Relaxed crystal structures

Ca16Zr9Ta7O41N7 (P1), relaxed in r2SCAN:
{"group": "P1", "cell": {"a": 5.56, "b": 5.705, "c": 31.984, "alpha": 90, "beta": 89.98, "gamma": 89.9}, "sites": [["Ca", "1a", 0, 0, 0], ["Ca", "1a", 0.008, 0.001, 0.4966], ["Ca", "1a", 0.4863, 0.5089, 0.497], ["Ca", "1a", 0.4837, 0.509, 0.2494], ["Ca", "1a", 0.4915, 0.5163, 0.7483], ["Ca", "1a", 0.4938, 0.5057, 0.001], ["Ca", "1a", 0.4958, 0.4362, 0.8743], ["Ca", "1a", 0.5017, 0.4141, 0.1206], ["Ca", "1a", 0.5009, 0.4147, 0.3705], ["Ca", "1a", 0.5055, 0.4184, 0.6214], ["Ca", "1a", 0.982, 0.9064, 0.8739], ["Ca", "1a", 0.9863, 0.9066, 0.1215], ["Ca", "1a", 0.9918, 0.9066, 0.6219], ["Ca", "1a", 0.9961, 0.9046, 0.3698], ["Ca", "1a", 1.0019, 1.0002, 0.7484], ["Ca", "1a", 1.0081, 0.9998, 0.2498], ["Zr", "1a", 0.5023, 0.9656, 0.5602], ["Zr", "1a", 0.9926, 0.4589, 0.1865], ["Zr", "1a", 0.9939, 0.4583, 0.4356], ["Zr", "1a", 0.9963, 0.459, 0.8083], ["Zr", "1a", 0.9927, 0.4584, 0.3081], ["Zr", "1a", 0.9962, 0.462, 0.938], ["Zr", "1a", 0.9975, 0.4611, 0.558], ["Zr", "1a", 0.9976, 0.4614, 0.0601], ["Zr", "1a", 0.9989, 0.4613, 0.6859], ["Ta", "1a", 0.4929, 0.9675, 0.8147], ["Ta", "1a", 0.4952, 0.9707, 0.9339], ["Ta", "1a", 0.4964, 0.9629, 0.1844], ["Ta", "1a", 0.5018, 0.9667, 0.6855], ["Ta", "1a", 0.502, 0.9606, 0.4335], ["Ta", "1a", 0.508, 0.9498, 0.0613], ["Ta", "1a", 0.5151, 0.9705, 0.3101], ["O", "1a", 0.0943, 0.5053, 0.8724], ["O", "1a", 0.1005, 0.5013, 0.3724], ["O", "1a", 0.1033, 0.5059, 0.1234], ["O", "1a", 0.1057, 0.5064, 0.6229], ["O", "1a", 0.198, 0.7742, 0.5471], ["O", "1a", 0.2043, 0.7656, 0.2985], ["O", "1a", 0.2038, 0.781, 0.0496], ["O", "1a", 0.2089, 0.7734, 0.1963], ["O", "1a", 0.2112, 0.7755, 0.6966], ["O", "1a", 0.2082, 0.7811, 0.9469], ["O", "1a", 0.2118, 0.7684, 0.4456], ["O", "1a", 0.2163, 0.7695, 0.7976], ["O", "1a", 0.3041, 0.2463, 0.2981], ["O", "1a", 0.3142, 0.2496, 0.4449], ["O", "1a", 0.3153, 0.2648, 0.0513], ["O", "1a", 0.3132, 0.2534, 0.1968], ["O", "1a", 0.32, 0.2572, 0.7986], ["O", "1a", 0.3198, 0.2598, 0.6963], ["O", "1a", 0.3197, 0.273, 0.5486], ["O", "1a", 0.3258, 0.2693, 0.9451], ["O", "1a", 0.4054, 0.999, 0.6248], ["O", "1a", 0.4036, 0.995, 0.1239], ["O", "1a", 0.4064, 0.9899, 0.3725], ["O", "1a", 0.5845, 0.9306, 0.2465], ["O", "1a", 0.5799, 0.9441, 0.9981], ["O", "1a", 0.5897, 0.934, 0.7454], ["O", "1a", 0.5927, 0.9288, 0.4939], ["O", "1a", 0.6814, 0.6667, 0.3221], ["O", "1a", 0.6889, 0.6708, 0.4204], ["O", "1a", 0.6892, 0.6785, 0.1717], ["O", "1a", 0.6932, 0.6775, 0.6718], ["O", "1a", 0.6927, 0.6726, 0.8217], ["O", "1a", 0.6972, 0.6665, 0.5741], ["O", "1a", 0.6958, 0.682, 0.9235], ["O", "1a", 0.788, 0.1539, 0.1711], ["O", "1a", 0.793, 0.1479, 0.4206], ["O", "1a", 0.7893, 0.1599, 0.0745], ["O", "1a", 0.7976, 0.1554, 0.923], ["O", "1a", 0.7967, 0.1539, 0.672], ["O", "1a", 0.8033, 0.1452, 0.8211], ["O", "1a", 0.8086, 0.157, 0.5748], ["N", "1a", 0.4146, 0.9901, 0.8729], ["N", "1a", 0.6915, 0.6793, 0.0727], ["N", "1a", 0.7889, 0.1501, 0.3222], ["N", "1a", 0.902, 0.4242, 0.4963], ["N", "1a", 0.9, 0.4339, 0.2466], ["N", "1a", 0.908, 0.4326, 0.7472], ["N", "1a", 0.9103, 0.4259, 0.9978]]}

TlCaZrF7 (Cmcm), relaxed in r2SCAN:
{"group": "Cmcm", "cell": {"a": 6.894, "b": 11.119, "c": 8.531}, "sites": [["Tl", "4a", 0, 0, 0], ["Ca", "4c", 0, 0.3096, 0.25], ["Zr", "4c", 0, 0.6951, 0.25], ["F", "4c", 0, 0.5119, 0.25], ["F", "8f", 0, 0.295, 0.5133], ["F", "8g", 0.1758, 0.8504, 0.25], ["F", "8g", 0.2066, 0.1432, 0.25]]}

LiCa3Zr3TaO12 (P21), relaxed in r2SCAN:
{"group": "P2_1", "cell": {"a": 5.497, "b": 5.729, "c": 15.826, "beta": 90.13}, "sites": [["Li", "2a", 0.2133, -0.0035, 0.5002], ["Ca", "2a", 0.2326, 0.0633, 0.7423], ["Ca", "2a", 0.2347, 0.0631, 0.2574], ["Ca", "2a", 0.2668, 0.1693, 0.9999], ["Zr", "2a", 0.2469, 0.6158, 0.8733], ["Zr", "2a", 0.2495, 0.6164, 0.1274], ["Zr", "2a", 0.2635, 0.5981, 0.3808], ["Ta", "2a", 0.257, 0.6054, 0.6202], ["O", "2a", 0.0463, 0.3483, 0.6507], ["O", "2a", 0.0386, 0.333, 0.3474], ["O", "2a", 0.0566, 0.3123, 0.8433], ["O", "2a", 0.0582, 0.312, 0.1561], ["O", "2a", 0.1376, 0.6292, 0.5041], ["O", "2a", 0.1421, 0.5745, 0.9997], ["O", "2a", 0.3496, 0.6542, 0.7432], ["O", "2a", 0.3551, 0.6582, 0.2545], ["O", "2a", 0.4213, 0.9258, 0.6016], ["O", "2a", 0.4451, 0.9157, 0.9016], ["O", "2a", 0.4466, 0.9163, 0.0974], ["O", "2a", 0.4469, 0.9405, 0.4001]]}

BaCaZr2O6 (Imm2), relaxed in r2SCAN:
{"group": "Imm2", "cell": {"a": 5.873, "b": 8.176, "c": 5.823}, "sites": [["Ba", "2a", 0, 0, 0], ["Ca", "2b", 0, 0.5, 0.0279], ["Zr", "4d", 0, 0.2506, 0.5037], ["O", "2a", 0, 0, 0.4438], ["O", "2b", 0, 0.5, 0.6095], ["O", "8e", 0.2332, 0.2955, 0.2328]]}

Ca5Zr3F22 (P21212), relaxed in r2SCAN:
{"group": "P2_12_12", "cell": {"a": 7.387, "b": 9.993, "c": 9.893}, "sites": [["Ca", "2a", 0, 0, 0.0183], ["Ca", "2a", 0, 0, 0.4621], ["Ca", "2b", 0, 0.5, 0.9409], ["Ca", "4c", 0.2366, 0.2885, 0.2475], ["Zr", "2b", 0, 0.5, 0.5392], ["Zr", "4c", 0.2475, 0.2123, 0.7772], ["F", "4c", 0.0037, 0.1971, 0.8788], ["F", "4c", 0.0167, 0.6552, 0.1204], ["F", "4c", 0.0574, 0.8506, 0.2904], ["F", "4c", 0.0647, 0.1528, 0.6291], ["F", "4c", 0.0818, 0.6165, 0.3709], ["F", "4c", 0.0887, 0.3905, 0.7139], ["F", "4c", 0.2166, 0.0093, 0.8296], ["F", "4c", 0.2215, 0.6111, 0.605], ["F", "4c", 0.2254, 0.3939, 0.4684], ["F", "4c", 0.2385, 0.1127, 0.1053], ["F", "4c", 0.2409, 0.8515, 0.0671]]}

RbCaZrF7 (Cmcm), relaxed in r2SCAN:
{"group": "Cmcm", "cell": {"a": 6.884, "b": 11.13, "c": 8.542}, "sites": [["Rb", "4a", 0, 0, 0], ["Ca", "4c", 0, 0.3097, 0.25], ["Zr", "4c", 0, 0.6958, 0.25], ["F", "4c", 0, 0.5123, 0.25], ["F", "8f", 0, 0.2938, 0.5134], ["F", "8g", 0.1759, 0.8505, 0.25], ["F", "8g", 0.2068, 0.1435, 0.25]]}
